Relaxed structures from a DFT study of Zn at the Σ11 (113)[1-10] symmetric tilt grain boundary in fcc Rh

They can include metastable forms and reference structures, such as a clean host or a free molecule. Learned potentials proposed many of the starting structures, and made any amorphous part.

A bicrystal and its third vector (Rh167Zn), relaxed in r2SCAN:
168
Lattice="9.4061 4.4566 0 0 8.9132 0 -0.0001 0.0001 27.7407" pbc="T T T"
Rh 1.342 3.239 0
Rh 4.029 3.24 0
Rh 6.717 3.241 0.001
Rh 2.685 7.697 -0.001
Rh 5.373 7.697 0.001
Rh 8.061 7.697 0
Rh 9.404 12.154 -0.001
Rh 1.342 5.671 1.266
Rh 4.029 5.671 1.266
Rh 6.716 5.671 1.268
Rh 9.404 5.671 1.268
Rh 2.686 10.128 1.268
Rh 5.374 10.128 1.268
Rh 8.061 10.128 1.266
Rh 2.686 3.653 2.325
Rh 5.373 3.654 2.327
Rh 1.342 8.108 2.325
Rh 4.03 8.108 2.325
Rh 6.717 8.111 2.327
Rh 9.404 8.11 2.325
Rh 8.06 12.565 2.325
Rh 1.342 1.631 3.505
Rh 2.686 6.087 3.507
Rh 5.375 6.088 3.508
Rh 8.06 6.088 3.507
Rh 4.03 10.544 3.507
Rh 6.715 10.545 3.508
Rh 9.404 10.543 3.507
Rh 1.342 4.054 4.647
Rh 4.029 4.055 4.644
Rh 6.717 4.055 4.645
Rh 2.686 8.51 4.644
Rh 5.373 8.512 4.645
Rh 8.061 8.512 4.644
Rh 9.404 12.967 4.644
Rh 0 2.03 5.787
Rh 2.684 2.03 5.787
Rh 1.342 6.486 5.791
Rh 4.03 6.486 5.789
Rh 6.721 6.487 5.797
Rh 5.369 10.944 5.797
Rh 8.06 10.942 5.789
Rh 2.685 4.461 6.938
Rh 5.374 4.462 6.936
Rh 8.063 4.461 6.932
Rh 1.342 8.918 6.938
Rh 4.027 8.918 6.932
Rh 6.715 8.919 6.936
Rh 9.405 8.918 6.938
Rh 1.342 2.439 8.087
Rh 4.034 2.435 8.074
Rh 2.687 6.892 8.081
Rh 5.373 6.891 8.08
Rh 8.056 6.892 8.074
Rh 6.717 11.348 8.08
Rh 9.403 11.349 8.081
Rh 0.002 0.416 9.226
Rh 1.342 4.874 9.243
Rh 4.029 4.869 9.228
Rh 6.721 4.862 9.231
Rh 2.682 9.329 9.226
Rh 5.369 9.318 9.231
Rh 8.061 9.325 9.228
Rh 0.001 2.838 10.357
Rh 2.683 2.838 10.357
Rh 5.369 2.838 10.361
Rh 1.342 7.286 10.371
Rh 4.029 7.301 10.361
Rh 6.721 7.295 10.361
Rh 8.061 11.757 10.361
Rh 1.342 0.809 11.548
Rh 2.69 5.276 11.547
Rh 5.372 5.272 11.546
Rh 8.071 5.283 11.544
Rh 4.018 9.74 11.544
Rh 6.718 9.729 11.546
Rh 9.4 9.732 11.547
Rh 4.037 3.245 12.601
Zn 1.342 3.252 12.61
Rh 6.721 3.255 12.6
Rh 2.691 7.711 12.608
Rh 5.369 7.712 12.6
Rh 8.053 7.702 12.601
Rh 9.398 12.168 12.608
Rh 1.342 5.692 13.882
Rh 4.028 5.671 13.864
Rh 6.717 5.68 13.872
Rh 9.394 5.691 13.869
Rh 2.695 10.147 13.869
Rh 5.373 10.137 13.872
Rh 8.062 10.128 13.864
Rh 1.342 3.267 15.128
Rh 4.031 3.254 15.137
Rh 6.719 3.251 15.138
Rh 2.69 7.709 15.14
Rh 5.371 7.707 15.138
Rh 8.059 7.71 15.137
Rh 9.4 12.166 15.14
Rh 1.342 0.823 16.173
Rh 0.001 5.271 16.191
Rh 2.682 5.271 16.191
Rh 5.375 5.271 16.195
Rh 8.063 5.271 16.196
Rh 4.027 9.728 16.196
Rh 6.715 9.728 16.195
Rh 2.688 2.835 17.379
Rh 5.375 2.837 17.375
Rh 1.342 7.292 17.376
Rh 4.03 7.293 17.379
Rh 6.715 7.294 17.375
Rh 9.402 7.292 17.379
Rh 8.06 11.749 17.379
Rh 0 0.411 18.512
Rh 1.342 4.87 18.514
Rh 4.029 4.87 18.513
Rh 6.717 4.87 18.516
Rh 2.683 9.324 18.512
Rh 5.372 9.326 18.516
Rh 8.061 9.326 18.513
Rh 1.342 2.436 19.657
Rh 4.025 2.438 19.654
Rh 2.686 6.894 19.659
Rh 5.374 6.893 19.66
Rh 8.064 6.895 19.654
Rh 6.715 11.35 19.66
Rh 9.403 11.351 19.659
Rh 2.685 4.463 20.805
Rh 5.373 4.462 20.805
Rh 8.06 4.463 20.805
Rh 1.342 8.918 20.805
Rh 4.029 8.919 20.805
Rh 6.717 8.919 20.805
Rh 9.405 8.919 20.805
Rh 6.718 6.487 21.949
Rh 5.372 10.943 21.949
Rh 2.685 2.031 21.951
Rh 1.342 6.486 21.95
Rh 4.029 6.486 21.951
Rh 9.404 6.487 21.951
Rh 8.061 10.942 21.951
Rh 1.342 4.055 23.095
Rh 4.029 4.054 23.095
Rh 6.717 4.054 23.094
Rh 2.685 8.511 23.095
Rh 5.373 8.511 23.094
Rh 8.06 8.511 23.095
Rh 9.404 12.968 23.095
Rh 1.342 1.632 24.233
Rh 2.686 6.088 24.234
Rh 5.373 6.087 24.236
Rh 8.06 6.088 24.233
Rh 4.029 10.544 24.233
Rh 6.717 10.543 24.236
Rh 9.404 10.544 24.234
Rh 2.686 3.653 25.415
Rh 5.373 3.653 25.415
Rh 1.342 8.11 25.415
Rh 4.03 8.109 25.414
Rh 6.717 8.109 25.415
Rh 9.404 8.109 25.415
Rh 8.06 12.566 25.414
Rh 1.342 5.67 26.473
Rh 4.029 5.671 26.473
Rh 6.717 5.671 26.473
Rh 9.403 5.67 26.473
Rh 2.686 10.127 26.473
Rh 5.373 10.128 26.473
Rh 8.06 10.127 26.473

A bicrystal and its third vector (Rh71Zn), relaxed in r2SCAN:
72
Lattice="4.0312 4.4566 0.0003 -4.0312 4.4566 0.0007 -0.0013 0.003 27.7392" pbc="T T T"
Rh -1.344 3.241 0
Rh 1.344 3.239 0.002
Rh 0 7.698 0.001
Rh 0 1.213 1.266
Rh -1.343 5.669 1.267
Rh 1.344 5.67 1.269
Rh -2.688 3.652 2.329
Rh -0.001 3.651 2.327
Rh 2.688 3.651 2.327
Rh -1.347 1.629 3.509
Rh 1.343 1.63 3.508
Rh 0.003 6.085 3.51
Rh -1.345 4.051 4.646
Rh 1.344 4.052 4.647
Rh 0 8.507 4.646
Rh 0 2.026 5.788
Rh -1.344 6.483 5.789
Rh 1.344 6.484 5.807
Rh -2.688 4.462 6.94
Rh -0.001 4.457 6.937
Rh 2.688 4.458 6.937
Rh -1.346 2.43 8.078
Rh 1.343 2.433 8.084
Rh 0.002 6.887 8.078
Rh 0.005 0.411 9.232
Rh -1.349 4.868 9.233
Rh 1.343 4.856 9.248
Rh 0.004 2.844 10.358
Rh -1.348 7.301 10.358
Rh 1.344 7.286 10.366
Rh -2.688 5.258 11.545
Rh -0.009 5.29 11.548
Rh 2.695 5.289 11.548
Rh -1.351 3.245 12.606
Zn 1.344 3.254 12.608
Rh 0.007 7.702 12.606
Rh -0.008 1.222 13.862
Rh -1.339 5.679 13.863
Rh 1.342 5.684 13.888
Rh -1.34 3.255 15.139
Rh 1.342 3.263 15.128
Rh -0.007 7.712 15.14
Rh -2.689 5.281 16.177
Rh 0.001 5.271 16.192
Rh 2.683 5.271 16.191
Rh -0.004 2.837 17.381
Rh -1.345 7.294 17.382
Rh 1.342 7.293 17.371
Rh 0.001 0.413 18.511
Rh -1.349 4.87 18.512
Rh 1.341 4.872 18.513
Rh -1.342 2.44 19.652
Rh 1.341 2.438 19.658
Rh -0.006 6.897 19.653
Rh -2.69 4.464 20.805
Rh -0.003 4.466 20.804
Rh 2.685 4.466 20.804
Rh 1.341 6.49 21.946
Rh -0.004 2.032 21.951
Rh -1.345 6.489 21.952
Rh -1.346 4.057 23.093
Rh 1.342 4.057 23.092
Rh -0.002 8.513 23.093
Rh -1.346 1.634 24.235
Rh 1.342 1.634 24.233
Rh -0.002 6.091 24.235
Rh -2.69 3.657 25.413
Rh -0.003 3.657 25.412
Rh 2.685 3.657 25.413
Rh -0.003 1.218 26.474
Rh -1.345 5.674 26.475
Rh 1.341 5.675 26.474

A bicrystal and its third vector (Rh23Zn), relaxed in r2SCAN:
24
Lattice="2.6874 0 0 1.3437 4.4566 0 -0.0001 0 27.7014" pbc="T T T"
Rh 1.342 3.241 0.002
Rh 2.685 1.216 1.268
Rh 2.685 3.655 2.33
Rh 1.341 1.632 3.509
Rh 1.341 4.058 4.644
Rh 2.685 2.032 5.798
Rh 1.341 0.006 6.936
Rh 1.341 2.43 8.067
Rh 2.685 0.414 9.254
Rh 2.685 2.856 10.351
Rh 1.341 0.829 11.538
Zn 1.341 3.256 12.581
Rh 2.685 1.218 13.853
Rh 1.341 3.266 15.09
Rh 1.341 0.819 16.143
Rh 2.685 2.834 17.352
Rh 2.685 0.411 18.477
Rh 1.342 2.437 19.617
Rh 1.342 0.008 20.772
Rh 2.685 2.03 21.915
Rh 1.342 4.054 23.056
Rh 1.342 1.632 24.2
Rh 2.685 3.654 25.377
Rh 2.685 1.214 26.437
